Relaxed structures from a DFT study of O on Si's site at the extrinsic stacking fault on (111) in SiC (F-43m)

They can include metastable forms and reference structures, such as a clean host or a free molecule. Learned potentials proposed many of the starting structures, and made any amorphous part.

A guest at one site (C120OSi119), relaxed in r2SCAN:
240
Lattice="9.2414 -5.3355 0 0 10.671 0 0 0 25.1666" pbc="T T T"
C 4.621 -2.654 1.885
C 7.702 -2.656 1.881
C 0.003 0.013 1.88
C 3.081 0.013 1.883
C 6.158 0.013 1.88
C 9.24 0.013 1.879
C 1.541 2.682 1.881
C 4.62 2.682 1.881
C 7.7 2.68 1.881
C 6.162 5.349 1.88
C 3.081 5.354 1.884
C 1.54 8.017 1.885
Si 6.162 -3.544 2.51
Si 1.542 -0.875 2.514
Si 4.619 -0.875 2.514
Si 7.699 -0.875 2.505
Si 0.002 1.792 2.51
Si 3.081 1.793 2.511
Si 6.159 1.792 2.51
Si 9.24 1.792 2.51
Si 1.54 4.463 2.508
Si 4.621 4.463 2.508
Si 7.704 4.461 2.505
Si 3.081 7.134 2.519
C 6.163 -3.538 4.398
C 1.542 -0.867 4.405
C 4.619 -0.867 4.405
C 7.695 -0.868 4.39
C 0.004 1.798 4.398
C 3.081 1.799 4.4
C 6.157 1.798 4.398
C 9.24 1.798 4.398
C 1.54 4.47 4.394
C 4.621 4.47 4.394
C 7.707 4.468 4.39
C 3.081 7.146 4.414
Si 7.705 -4.426 5.024
Si 6.16 -1.758 5.026
Si 9.236 -1.753 5.013
Si 1.544 0.91 5.034
Si 4.617 0.91 5.034
Si 7.697 0.909 5.024
Si 3.081 3.581 5.021
Si 6.166 3.582 5.013
Si 1.54 6.248 5.029
Si 4.622 6.248 5.029
Si 0.001 8.913 5.026
Si 3.081 -1.741 5.053
C 7.707 -4.423 6.912
C 6.157 -1.756 6.913
C 9.228 -1.745 6.89
C 1.542 0.919 6.929
C 4.619 0.919 6.929
C 7.696 0.912 6.912
C 3.08 3.583 6.905
C 6.175 3.591 6.89
C 1.541 6.253 6.916
C 4.62 6.253 6.916
C 0.004 8.915 6.913
C 3.08 -1.72 6.968
Si 7.699 -2.644 7.536
Si 0.003 0.019 7.545
Si 6.158 0.02 7.545
Si 9.238 0.025 7.537
Si 1.533 2.702 7.519
Si 4.628 2.702 7.519
Si 7.703 2.691 7.536
Si 3.08 5.358 7.538
Si 6.165 5.361 7.537
Si 4.62 -2.639 7.553
Si 3.08 0.084 7.617
Si 1.541 8.032 7.553
C 1.328 2.802 9.337
C 4.833 2.802 9.337
C 4.615 -2.653 9.437
C 7.678 -2.654 9.422
C 0 0.005 9.432
C 6.161 0.005 9.432
C 9.233 0.03 9.424
C 7.724 2.682 9.422
C 3.08 5.354 9.423
C 6.169 5.366 9.424
C 1.547 8.017 9.437
C 3.08 0.035 9.595
Si 9.218 -3.557 10.05
Si 6.184 1.779 10.05
Si 6.156 -3.544 10.059
Si 4.645 -0.893 10.1
Si 7.706 -0.882 10.056
Si 1.541 4.473 10.053
Si 4.62 4.473 10.053
Si 7.697 4.453 10.056
Si 0.005 7.127 10.059
Si 3.081 7.123 10.065
Si 1.516 9.778 10.1
O 3.08 1.403 10.321
C 9.226 -3.587 11.936
C 7.705 -0.912 11.95
C 3.08 1.626 11.862
C 6.176 1.748 11.936
C 1.547 4.418 11.939
C 4.613 4.418 11.939
C 7.697 4.423 11.95
C 4.639 -0.93 11.979
C 0.001 7.087 11.952
C 3.08 7.093 11.957
C 6.16 7.087 11.952
C 1.522 9.741 11.979
Si 1.539 2.616 12.506
Si 4.622 2.617 12.506
Si 7.698 -2.692 12.572
Si 3.08 -0.089 12.604
Si 6.171 -0.024 12.582
Si 7.704 2.644 12.572
Si 0.004 5.307 12.571
Si 3.08 5.308 12.573
Si 6.157 5.307 12.571
Si 9.231 5.311 12.582
Si 1.534 7.967 12.588
Si 4.627 7.967 12.588
C 1.555 2.628 14.417
C 4.606 2.628 14.417
C 7.702 -2.694 14.458
C 3.08 -0.036 14.474
C 6.166 -0.024 14.465
C 7.701 2.641 14.458
C 0.004 5.308 14.457
C 3.08 5.309 14.458
C 6.157 5.308 14.457
C 9.237 5.312 14.465
C 1.539 7.974 14.471
C 4.622 7.974 14.471
Si 6.164 -1.803 15.096
Si 1.54 0.862 15.087
Si 4.621 0.862 15.087
Si 7.705 0.864 15.094
Si 0.009 3.526 15.074
Si 3.08 3.526 15.072
Si 6.152 3.526 15.074
Si 9.239 3.532 15.096
Si 1.541 6.196 15.096
Si 4.62 6.196 15.096
Si 7.697 6.199 15.094
Si 3.08 8.858 15.105
C 6.162 -1.798 16.987
C 1.54 0.871 16.981
C 4.621 0.871 16.981
C 7.704 0.869 16.985
C 0.005 3.534 16.973
C 3.081 3.535 16.972
C 6.156 3.534 16.973
C 9.24 3.538 16.987
C 1.541 6.204 16.987
C 4.62 6.204 16.987
C 7.699 6.205 16.985
C 3.081 8.871 16.993
Si 7.704 -2.687 17.608
Si 3.081 -0.017 17.611
Si 6.162 -0.018 17.611
Si 1.542 2.649 17.607
Si 4.619 2.649 17.607
Si 7.699 2.649 17.608
Si 0.002 5.314 17.609
Si 3.081 5.314 17.609
Si 6.159 5.314 17.609
Si 1.539 7.984 17.615
Si 4.622 7.984 17.615
Si -0.001 10.654 17.611
C 7.703 -2.679 19.496
C 3.081 -0.011 19.498
C 6.161 -0.011 19.498
C 1.541 2.657 19.496
C 4.62 2.657 19.496
C 7.7 2.656 19.496
C 0 5.322 19.497
C 3.081 5.322 19.497
C 6.161 5.322 19.497
C 1.54 7.991 19.501
C 4.622 7.991 19.501
C 0.001 10.66 19.498
Si 4.621 -0.9 20.127
Si 7.701 -0.9 20.126
Si 0.001 1.769 20.126
Si 3.081 1.769 20.126
Si 6.16 1.769 20.126
Si 9.24 1.767 20.126
Si 1.54 4.435 20.126
Si 4.621 4.435 20.126
Si 7.702 4.436 20.126
Si 3.081 7.102 20.127
Si 6.162 7.103 20.126
Si 1.54 9.771 20.127
C 4.621 -0.893 22.015
C 7.701 -0.893 22.015
C 0.001 1.775 22.014
C 3.081 1.776 22.014
C 6.16 1.775 22.014
C 1.54 4.443 22.015
C 4.621 4.443 22.015
C 7.702 4.442 22.015
C -0.001 7.11 22.014
C 3.081 7.11 22.015
C 6.162 7.11 22.014
C 1.541 9.778 22.015
Si 6.161 -1.781 22.643
Si 1.541 0.888 22.643
Si 4.62 0.888 22.643
Si 7.7 0.887 22.643
Si 0 3.555 22.643
Si 3.081 3.556 22.644
Si 6.161 3.555 22.643
Si 1.54 6.223 22.643
Si 4.621 6.223 22.643
Si 7.702 6.222 22.643
Si 0 8.89 22.643
Si 3.081 8.89 22.644
C 7.702 -4.442 24.531
C 3.081 -1.774 24.533
C 6.161 -1.774 24.532
C 1.541 0.895 24.531
C 4.62 0.895 24.531
C 7.7 0.894 24.531
C 0 3.562 24.531
C 3.081 3.564 24.532
C 6.161 3.562 24.531
C 1.54 6.23 24.532
C 4.621 6.23 24.532
C 0 8.897 24.532
Si 4.621 -2.661 25.162
Si 7.702 -2.662 25.16
Si 0.002 0.006 25.159
Si 3.081 0.006 25.161
Si 6.159 0.006 25.159
Si 1.541 2.674 25.16
Si 4.62 2.674 25.16
Si 7.701 2.673 25.16
Si -0.001 5.342 25.159
Si 3.081 5.344 25.161
Si 6.162 5.342 25.159
Si 1.54 8.01 25.162

A guest at one site (C120OSi119), relaxed in r2SCAN:
240
Lattice="9.2414 -5.3355 0 0 10.671 0 0 0 25.1666" pbc="T T T"
C 4.62 -2.668 1.878
C 7.699 -2.667 1.875
C 0.001 0 1.872
C 3.081 -0.001 1.875
C 6.161 0 1.878
C 1.541 2.668 1.875
C 4.622 2.668 1.877
C 7.702 2.667 1.877
C 0 5.334 1.878
C 3.081 5.335 1.878
C 6.162 5.336 1.877
C 1.54 8 1.875
Si 6.16 -3.557 2.504
Si 9.24 -3.557 2.497
Si 4.621 -0.889 2.504
Si 7.701 -0.89 2.504
Si 3.082 1.778 2.5
Si 6.163 1.778 2.504
Si 1.541 4.446 2.504
Si 4.622 4.447 2.504
Si 7.704 4.447 2.5
Si 0 7.112 2.504
Si 3.08 7.113 2.504
Si 1.54 9.779 2.497
C 6.16 -3.556 4.393
C 9.238 -3.556 4.381
C 4.621 -0.888 4.392
C 7.701 -0.89 4.393
C 3.081 1.778 4.386
C 6.164 1.779 4.392
C 1.542 4.445 4.392
C 4.623 4.448 4.392
C 7.707 4.449 4.385
C 0.001 7.112 4.393
C 3.08 7.113 4.393
C 1.54 9.777 4.381
Si 7.701 -4.445 5.015
Si 3.08 -1.778 5.014
Si 6.161 -1.778 5.021
Si 1.535 0.885 4.994
Si 4.622 0.892 5.016
Si 7.703 0.887 5.023
Si 0.001 3.555 5.014
Si 3.084 3.556 5.016
Si 6.169 3.561 5.012
Si 1.541 6.223 5.021
Si 4.62 6.226 5.023
Si 0.001 8.891 5.015
C 7.7 -4.443 6.903
C 3.077 -1.775 6.905
C 6.16 -1.776 6.91
C 1.525 0.88 6.868
C 4.617 0.893 6.905
C 7.705 0.884 6.914
C 0.002 3.551 6.905
C 3.083 3.551 6.905
C 6.177 3.565 6.891
C 1.542 6.222 6.91
C 4.618 6.229 6.914
C 0.002 8.889 6.903
Si 4.615 -2.657 7.537
Si 7.701 -2.668 7.534
Si 3.061 0.015 7.495
Si 6.157 0.003 7.538
Si 1.544 2.642 7.495
Si 4.632 2.673 7.523
Si 7.706 2.665 7.536
Si 0.007 5.324 7.537
Si 3.082 5.33 7.538
Si 6.161 5.34 7.536
Si 9.233 5.33 7.527
Si 1.54 8.002 7.534
C 4.839 2.793 9.346
C 7.704 -2.663 9.421
C 4.59 -2.614 9.425
C 6.156 0.009 9.427
C 2.951 0.098 9.378
C 1.561 2.505 9.378
C 7.732 2.652 9.425
C 0.032 5.281 9.425
C 3.087 5.326 9.427
C 9.21 5.317 9.418
C 6.164 5.37 9.425
C 1.546 8.002 9.421
O 2.76 1.593 9.776
Si 9.217 -3.596 10.063
Si 6.151 -3.524 10.058
Si 7.702 -0.895 10.059
Si 4.578 -0.801 10.065
Si 6.185 1.778 10.065
Si 1.596 4.364 10.065
Si 7.687 4.437 10.057
Si 4.633 4.467 10.065
Si 0.024 7.088 10.058
Si 3.076 7.117 10.059
Si 1.495 9.779 10.063
C 9.235 -3.564 11.952
C 6.157 -3.549 11.95
C 4.61 -0.877 11.951
C 7.698 -0.89 11.951
C 6.17 1.778 11.953
C 1.546 4.429 11.951
C 7.698 4.444 11.951
C 4.626 4.453 11.953
C 0.005 7.105 11.95
C 3.079 7.111 11.951
C 1.532 9.779 11.952
C 3.083 1.78 12.2
Si 4.615 -2.663 12.573
Si 7.698 -2.667 12.579
Si 3.072 -0.012 12.597
Si 6.158 0.004 12.579
Si 1.526 2.665 12.597
Si 4.637 2.677 12.577
Si 7.706 2.665 12.577
Si 0.002 5.328 12.573
Si 3.083 5.33 12.579
Si 6.162 5.34 12.577
Si 9.237 5.332 12.584
Si 1.54 7.999 12.579
C 7.698 -2.668 14.466
C 3.076 -0.014 14.488
C 6.159 -0.001 14.464
C 1.526 2.67 14.488
C 4.631 2.673 14.478
C 7.704 2.667 14.464
C -0.001 5.332 14.462
C 3.079 5.333 14.464
C 6.162 5.337 14.464
C 9.239 5.334 14.469
C 1.539 8 14.466
C 4.618 8.003 14.462
Si 7.7 -4.446 15.099
Si 6.157 -1.779 15.097
Si 9.234 -1.777 15.108
Si 1.537 0.887 15.106
Si 4.619 0.89 15.099
Si 7.701 0.888 15.095
Si 3.08 3.554 15.099
Si 6.167 3.56 15.103
Si 1.538 6.221 15.097
Si 4.62 6.224 15.095
Si 0.001 8.89 15.099
Si 3.078 8.884 15.108
C 7.701 -4.446 16.992
C 6.158 -1.78 16.99
C 9.236 -1.777 16.997
C 1.538 0.887 16.996
C 4.62 0.888 16.992
C 7.7 0.889 16.989
C 3.08 3.556 16.992
C 6.164 3.558 16.994
C 1.538 6.222 16.99
C 4.62 6.223 16.989
C 0 8.891 16.992
C 3.079 8.887 16.997
Si 7.698 -2.668 17.618
Si 3.08 -0.002 17.617
Si 6.16 -0.001 17.615
Si 9.239 0 17.618
Si 1.538 2.667 17.617
Si 4.621 2.667 17.616
Si 7.702 2.667 17.617
Si 3.08 5.334 17.615
Si 6.161 5.336 17.617
Si 9.24 5.334 17.618
Si 1.539 8 17.618
Si 4.62 8 17.618
C 7.7 -2.669 19.504
C 3.08 -0.001 19.503
C 6.161 -0.001 19.502
C 1.539 2.667 19.503
C 4.621 2.667 19.502
C 7.701 2.666 19.503
C -0.001 5.335 19.504
C 3.08 5.335 19.502
C 6.16 5.335 19.503
C 9.24 5.334 19.504
C 1.539 8.001 19.504
C 4.621 8.002 19.504
Si 4.62 -0.89 20.129
Si 7.7 -0.89 20.13
Si -0.001 1.778 20.13
Si 3.08 1.778 20.129
Si 6.161 1.777 20.129
Si 1.54 4.446 20.129
Si 4.62 4.445 20.129
Si 7.7 4.445 20.13
Si -0.001 7.113 20.131
Si 3.08 7.113 20.13
Si 6.16 7.113 20.131
Si 1.54 9.781 20.13
C 4.62 -0.89 22.016
C 7.701 -0.89 22.017
C 0 1.778 22.016
C 3.081 1.778 22.016
C 6.161 1.778 22.016
C 1.54 4.445 22.016
C 4.62 4.446 22.016
C 7.701 4.445 22.017
C 0 7.113 22.017
C 3.08 7.113 22.017
C 6.16 7.113 22.017
C 1.54 9.781 22.016
Si 7.701 -4.447 22.643
Si 6.16 -1.779 22.643
Si 1.54 0.889 22.642
Si 4.621 0.889 22.643
Si 7.701 0.888 22.643
Si 0 3.556 22.643
Si 3.08 3.556 22.643
Si 6.161 3.556 22.643
Si 1.54 6.224 22.643
Si 4.62 6.224 22.643
Si 0 8.892 22.643
Si 3.08 8.892 22.643
C 7.701 -4.447 24.529
C 6.16 -1.779 24.53
C 1.541 0.889 24.528
C 4.621 0.889 24.53
C 7.701 0.888 24.531
C 0 3.556 24.53
C 3.081 3.557 24.53
C 6.161 3.557 24.53
C 1.54 6.223 24.53
C 4.621 6.224 24.531
C 0 8.892 24.529
C 3.08 8.892 24.53
Si 4.62 -2.668 25.157
Si 7.7 -2.668 25.155
Si 0 0 25.154
Si 3.081 -0.001 25.155
Si 6.161 0 25.157
Si 1.54 2.667 25.155
Si 4.622 2.668 25.156
Si 7.702 2.667 25.156
Si 0 5.334 25.157
Si 3.081 5.335 25.157
Si 6.161 5.335 25.156
Si 1.54 8.001 25.155

A guest at one site (C120OSi119), relaxed in r2SCAN:
240
Lattice="9.2414 -5.3355 0 0 10.671 0 0 0 25.1666" pbc="T T T"
C 7.691 -2.663 1.877
C 3.071 0.004 1.874
C 6.152 0.005 1.878
C 9.233 0.004 1.878
C 1.53 2.67 1.877
C 4.612 2.672 1.878
C 7.693 2.673 1.877
C 3.071 5.339 1.878
C 6.151 5.34 1.877
C 9.232 5.34 1.875
C 1.531 8.008 1.874
C 4.608 8.009 1.872
Si 9.232 -3.554 2.505
Si 4.612 -0.885 2.504
Si 7.693 -0.885 2.506
Si 3.072 1.781 2.505
Si 6.154 1.783 2.505
Si 9.234 1.783 2.505
Si 1.532 4.449 2.505
Si 4.612 4.45 2.506
Si 7.693 4.451 2.505
Si 3.071 7.118 2.504
Si 6.151 7.119 2.503
Si 1.532 9.785 2.504
C 9.238 -3.557 4.393
C 4.618 -0.889 4.392
C 7.699 -0.889 4.393
C 3.078 1.778 4.393
C 6.159 1.779 4.393
C 9.239 1.779 4.393
C 1.537 4.446 4.393
C 4.618 4.446 4.393
C 7.698 4.447 4.393
C 3.078 7.114 4.392
C 6.157 7.115 4.391
C 1.538 9.782 4.392
Si 6.159 -1.779 5.021
Si 9.239 -1.779 5.022
Si 1.538 0.889 5.021
Si 4.619 0.889 5.021
Si 7.7 0.89 5.021
Si 3.079 3.556 5.021
Si 6.16 3.557 5.022
Si 9.24 3.557 5.021
Si 1.539 6.224 5.021
Si 4.619 6.224 5.021
Si 7.699 6.225 5.021
Si 3.079 8.892 5.021
C 6.165 -1.782 6.909
C 1.544 0.886 6.909
C 4.625 0.886 6.91
C 7.706 0.887 6.909
C 0.003 3.553 6.91
C 3.084 3.553 6.909
C 6.165 3.554 6.91
C 1.544 6.221 6.91
C 4.625 6.221 6.909
C 7.705 6.222 6.909
C 0.004 8.889 6.909
C 3.085 8.889 6.909
Si 7.706 -2.672 7.539
Si 3.086 -0.004 7.537
Si 6.167 -0.004 7.537
Si 1.544 2.663 7.538
Si 4.626 2.665 7.538
Si 7.706 2.665 7.538
Si 0.004 5.331 7.538
Si 3.087 5.331 7.537
Si 6.166 5.332 7.539
Si 1.545 7.999 7.537
Si 4.627 7.999 7.537
Si 0.004 10.667 7.537
C 7.712 -2.677 9.427
C 3.091 -0.007 9.424
C 6.174 -0.009 9.424
C 1.549 2.661 9.426
C 4.631 2.662 9.425
C 7.711 2.662 9.426
C 0.009 5.327 9.425
C 3.094 5.327 9.424
C 6.173 5.329 9.427
C 1.551 7.996 9.424
C 4.634 7.995 9.423
C 0.01 10.664 9.425
Si 4.634 -0.899 10.054
Si 7.713 -0.901 10.063
Si 0.011 1.77 10.062
Si 3.092 1.772 10.056
Si 6.171 1.769 10.056
Si 1.552 4.44 10.056
Si 4.636 4.44 10.063
Si 7.713 4.44 10.062
Si 0.011 7.105 10.056
Si 3.094 7.106 10.054
Si 6.174 7.105 10.063
Si 1.55 9.775 10.057
C 4.64 -0.903 11.943
C 3.097 1.77 11.947
C 6.174 1.764 11.946
C 1.559 4.44 11.946
C 0.015 7.102 11.947
C 3.101 7.102 11.943
C 1.556 9.772 11.949
C 7.72 -0.909 11.96
C 0.017 1.765 11.958
C 4.646 4.438 11.96
C 7.72 4.437 11.958
C 6.181 7.101 11.959
Si 7.72 -2.69 12.598
Si 3.102 -0.013 12.566
Si 6.178 -0.015 12.575
Si 1.558 2.664 12.571
Si 4.638 2.656 12.577
Si 7.712 2.653 12.571
Si 0.018 5.324 12.577
Si 3.101 5.326 12.575
Si 6.189 5.328 12.598
Si 1.561 7.989 12.565
Si 4.639 7.992 12.576
Si 0.019 10.659 12.587
C 3.112 -0.018 14.442
C 1.558 2.667 14.448
C 7.71 2.651 14.448
C 1.57 7.984 14.442
C 7.727 -2.703 14.501
C 6.183 -0.02 14.46
C 4.64 2.655 14.464
C 0.02 5.324 14.464
C 3.108 5.324 14.46
C 6.203 5.33 14.501
C 4.643 7.989 14.463
C 0.037 10.648 14.493
Si 6.182 -1.797 15.1
Si 1.583 0.885 15.077
Si 4.643 0.873 15.09
Si 7.718 0.877 15.094
Si 0.021 3.546 15.102
Si 3.099 3.547 15.094
Si 6.18 3.543 15.102
Si 1.564 6.212 15.09
Si 4.646 6.214 15.1
Si 0.024 8.856 15.077
Si 3.099 8.881 15.083
Si 7.769 6.184 15.176
C 1.767 1.01 16.897
C 0.008 8.634 16.897
C 6.172 -1.797 16.992
C 4.654 0.876 16.983
C 7.703 0.863 16.988
C 6.168 3.547 16.996
C 0.011 3.554 16.996
C 3.103 3.567 16.988
C 1.567 6.201 16.983
C 4.641 6.223 16.992
C 3.095 8.883 16.977
C 7.739 6.202 17.163
Si 4.629 -2.674 17.613
Si 3.108 -0.013 17.603
Si 6.173 -0.015 17.614
Si 7.693 2.646 17.616
Si 1.554 2.684 17.616
Si 4.625 2.656 17.611
Si 0.011 5.336 17.611
Si 3.098 5.331 17.614
Si 1.564 7.984 17.603
Si 7.714 -2.645 17.651
Si 6.147 5.311 17.651
O 8.928 5.515 17.885
C 9.106 5.413 19.421
C 7.675 -2.63 19.523
C 3.059 0.009 19.483
C 6.141 0.01 19.502
C 9.227 0.013 19.501
C 1.524 2.68 19.5
C 4.602 2.672 19.501
C 7.682 2.674 19.5
C 3.061 5.346 19.502
C 6.115 5.337 19.523
C 1.521 8.016 19.483
C 4.605 8.011 19.499
Si 1.487 9.811 20.038
Si 9.21 -3.508 20.127
Si 4.598 -0.881 20.124
Si 7.681 -0.862 20.139
Si 3.06 1.784 20.122
Si 6.14 1.785 20.128
Si 9.225 1.791 20.122
Si 4.586 4.448 20.139
Si 7.642 4.447 20.127
Si 1.523 4.459 20.128
Si 3.061 7.128 20.124
Si 6.138 7.126 20.135
C 9.219 -3.545 22.011
C 4.598 -0.878 22.009
C 7.681 -0.873 22.022
C 3.061 1.786 22.011
C 6.142 1.789 22.016
C 9.224 1.79 22.011
C 1.521 4.456 22.016
C 4.595 4.454 22.022
C 7.678 4.458 22.011
C 3.058 7.127 22.009
C 6.139 7.125 22.019
C 1.491 9.809 21.958
Si 6.139 -1.766 22.643
Si 9.221 -1.765 22.644
Si 1.517 0.901 22.628
Si 4.601 0.899 22.64
Si 7.684 0.903 22.645
Si 3.059 3.563 22.645
Si 6.138 3.566 22.644
Si 9.218 3.57 22.628
Si 1.521 6.235 22.64
Si 4.598 6.236 22.643
Si 7.68 6.236 22.641
Si 3.047 8.911 22.615
C 6.144 -1.769 24.529
C 9.226 -1.771 24.53
C 1.524 0.895 24.52
C 4.606 0.897 24.528
C 7.687 0.899 24.531
C 3.064 3.562 24.531
C 6.146 3.565 24.53
C 9.227 3.567 24.52
C 1.525 6.232 24.528
C 4.603 6.233 24.529
C 7.685 6.233 24.528
C 3.056 8.905 24.511
Si 4.601 8.014 25.149
Si 7.685 -2.66 25.156
Si 3.064 0.008 25.151
Si 6.147 0.008 25.157
Si 9.228 0.007 25.157
Si 1.525 2.673 25.155
Si 4.606 2.674 25.157
Si 7.688 2.677 25.155
Si 3.065 5.342 25.157
Si 6.146 5.344 25.156
Si 9.227 5.343 25.153
Si 1.524 8.012 25.151

A guest at one site (C120OSi119), relaxed in r2SCAN:
240
Lattice="9.2414 -5.3355 0 0 10.671 0 0 0 25.1666" pbc="T T T"
C 7.702 -2.679 1.874
C 3.079 -0.011 1.877
C 6.16 -0.011 1.878
C 1.539 2.656 1.874
C 4.62 2.657 1.879
C 7.701 2.656 1.878
C 0 5.32 1.873
C 3.081 5.324 1.878
C 6.162 5.325 1.877
C 1.54 7.991 1.878
C 4.621 7.993 1.879
C 0 10.66 1.876
Si 4.62 -0.899 2.506
Si 7.701 -0.9 2.504
Si 0 1.768 2.504
Si 3.079 1.769 2.505
Si 6.161 1.768 2.506
Si 1.54 4.435 2.504
Si 4.621 4.437 2.506
Si 7.702 4.436 2.506
Si 0 7.102 2.504
Si 3.081 7.104 2.506
Si 6.162 7.104 2.505
Si 1.539 9.771 2.506
C 4.62 -0.893 4.394
C 7.701 -0.893 4.393
C 0 1.775 4.393
C 3.08 1.775 4.393
C 6.16 1.775 4.394
C 1.54 4.442 4.393
C 4.621 4.443 4.394
C 7.701 4.442 4.393
C 0 7.109 4.392
C 3.081 7.11 4.394
C 6.161 7.111 4.393
C 1.54 9.778 4.393
Si 6.161 -1.781 5.022
Si 1.54 0.887 5.022
Si 4.62 0.887 5.022
Si 7.701 0.887 5.022
Si 0 3.555 5.022
Si 3.081 3.555 5.022
Si 6.161 3.554 5.022
Si 1.54 6.222 5.022
Si 4.621 6.223 5.022
Si 7.701 6.222 5.022
Si 0 8.889 5.022
Si 3.08 8.89 5.022
C 7.701 -4.442 6.91
C 3.08 -1.775 6.91
C 6.16 -1.774 6.911
C 1.54 0.893 6.91
C 4.62 0.893 6.91
C 7.701 0.894 6.909
C 0 3.562 6.91
C 3.081 3.562 6.911
C 6.161 3.561 6.91
C 1.54 6.229 6.909
C 4.621 6.229 6.91
C 0 8.896 6.91
Si 4.62 -2.663 7.538
Si 7.701 -2.662 7.538
Si 0 0.005 7.538
Si 3.08 0.005 7.539
Si 6.161 0.007 7.538
Si 1.54 2.673 7.538
Si 4.621 2.673 7.538
Si 7.701 2.673 7.539
Si 0 5.342 7.537
Si 3.081 5.342 7.538
Si 6.162 5.34 7.539
Si 1.54 8.009 7.539
C 4.619 -2.657 9.425
C 7.701 -2.656 9.424
C 0 0.011 9.426
C 3.08 0.01 9.426
C 6.161 0.014 9.425
C 1.54 2.679 9.424
C 4.622 2.679 9.425
C 7.702 2.68 9.428
C 0 5.35 9.424
C 3.08 5.35 9.425
C 6.161 5.346 9.426
C 1.539 8.016 9.428
Si 6.16 -3.545 10.057
Si 1.539 -0.877 10.062
Si 4.623 -0.877 10.056
Si 7.702 -0.874 10.055
Si 0 1.79 10.057
Si 3.082 1.791 10.057
Si 6.164 1.794 10.063
Si 1.54 4.461 10.055
Si 4.619 4.459 10.056
Si 7.703 4.459 10.062
Si 0 7.129 10.063
Si 3.077 7.129 10.063
C 6.159 -3.54 11.948
C 4.626 -0.871 11.947
C 7.702 -0.866 11.944
C 3.082 1.796 11.948
C 1.539 4.469 11.944
C 4.615 4.464 11.947
C 1.538 -0.869 11.959
C 0 1.796 11.95
C 6.168 1.803 11.961
C 7.703 4.466 11.959
C 0 7.136 11.96
C 3.073 7.139 11.961
Si 4.621 -2.648 12.578
Si 7.7 -2.643 12.566
Si 0 0.022 12.588
Si 3.086 0.016 12.572
Si 6.164 0.022 12.576
Si 1.541 2.692 12.566
Si 4.62 2.688 12.578
Si 7.71 2.694 12.599
Si 0 5.356 12.577
Si 3.077 5.357 12.576
Si 6.155 5.352 12.572
Si 1.531 8.03 12.599
C 7.7 -2.633 14.443
C 3.089 0.015 14.449
C 1.541 2.702 14.443
C 6.152 5.35 14.449
C 4.621 -2.646 14.465
C 0 0.042 14.494
C 6.166 0.028 14.461
C 4.62 2.69 14.465
C 7.718 2.706 14.502
C 0 5.361 14.463
C 3.075 5.364 14.461
C 1.523 8.042 14.502
Si 7.682 -4.408 15.078
Si 3.082 -1.756 15.103
Si 6.162 -1.752 15.091
Si 1.559 0.927 15.078
Si 4.622 0.909 15.094
Si 7.706 0.915 15.101
Si 0 3.578 15.084
Si 3.079 3.583 15.091
Si 6.159 3.58 15.103
Si 4.619 6.244 15.094
Si 1.535 6.251 15.101
Si 0 8.97 15.177
C 7.482 -4.311 16.898
C 1.759 1.025 16.898
C 3.084 -1.769 16.997
C 6.154 -1.744 16.984
C 4.641 0.903 16.988
C 7.711 0.906 16.993
C 0 3.574 16.978
C 3.087 3.591 16.984
C 6.157 3.567 16.997
C 1.531 6.242 16.993
C 4.599 6.238 16.988
C 0 8.936 17.164
Si 4.627 -2.659 17.612
Si 7.697 -2.638 17.604
Si 3.102 0.003 17.617
Si 6.167 0.017 17.615
Si 1.544 2.697 17.604
Si 4.614 2.676 17.612
Si 0 5.345 17.614
Si 6.139 5.338 17.617
Si 3.074 5.352 17.615
Si 7.674 2.667 17.651
Si 1.568 8.002 17.651
O 0 10.308 17.886
C 0 10.514 19.422
C 7.703 -2.691 19.484
C 3.084 -0.021 19.501
C 6.161 -0.023 19.503
C 1.538 2.644 19.484
C 4.616 2.648 19.501
C 7.68 2.626 19.523
C 0 5.316 19.5
C 3.08 5.313 19.503
C 6.157 5.315 19.501
C 1.561 7.961 19.523
C 4.625 7.984 19.501
Si 0 1.716 20.038
Si 4.624 -0.912 20.129
Si 7.704 -0.914 20.124
Si 6.146 1.746 20.139
Si 3.076 1.757 20.123
Si 1.537 4.422 20.124
Si 4.617 4.423 20.128
Si 7.673 4.394 20.127
Si 0 7.087 20.136
Si 3.095 7.082 20.139
Si 6.165 7.093 20.122
Si 1.568 9.729 20.127
C 4.62 -0.912 22.016
C 7.702 -0.916 22.01
C 0 1.721 21.958
C 3.078 1.757 22.011
C 6.156 1.752 22.023
C 1.539 4.419 22.01
C 4.621 4.424 22.016
C 7.701 4.42 22.012
C 0 7.089 22.019
C 3.085 7.087 22.023
C 6.163 7.092 22.011
C 1.54 9.755 22.012
Si 6.161 -1.802 22.641
Si 1.54 0.862 22.629
Si 4.616 0.866 22.646
Si 7.7 0.863 22.643
Si 0 3.517 22.615
Si 3.08 3.534 22.641
Si 6.158 3.532 22.645
Si 1.541 6.199 22.643
Si 4.625 6.202 22.646
Si 7.701 6.198 22.629
Si 0 8.867 22.641
Si 3.083 8.867 22.645
C 6.161 -1.796 24.529
C 1.538 0.871 24.52
C 4.618 0.871 24.532
C 7.701 0.869 24.529
C 0 3.528 24.511
C 3.08 3.539 24.529
C 6.161 3.539 24.531
C 1.54 6.204 24.529
C 4.623 6.207 24.532
C 7.703 6.206 24.52
C 0 8.874 24.528
C 3.08 8.874 24.531
Si 0 5.312 25.15
Si 7.701 -2.687 25.152
Si 3.078 -0.017 25.156
Si 6.159 -0.018 25.158
Si 1.54 2.648 25.152
Si 7.701 2.649 25.157
Si 4.62 2.651 25.158
Si 3.082 5.318 25.158
Si 6.163 5.319 25.156
Si 1.54 7.985 25.157
Si 4.621 7.987 25.158
Si 0 10.654 25.154
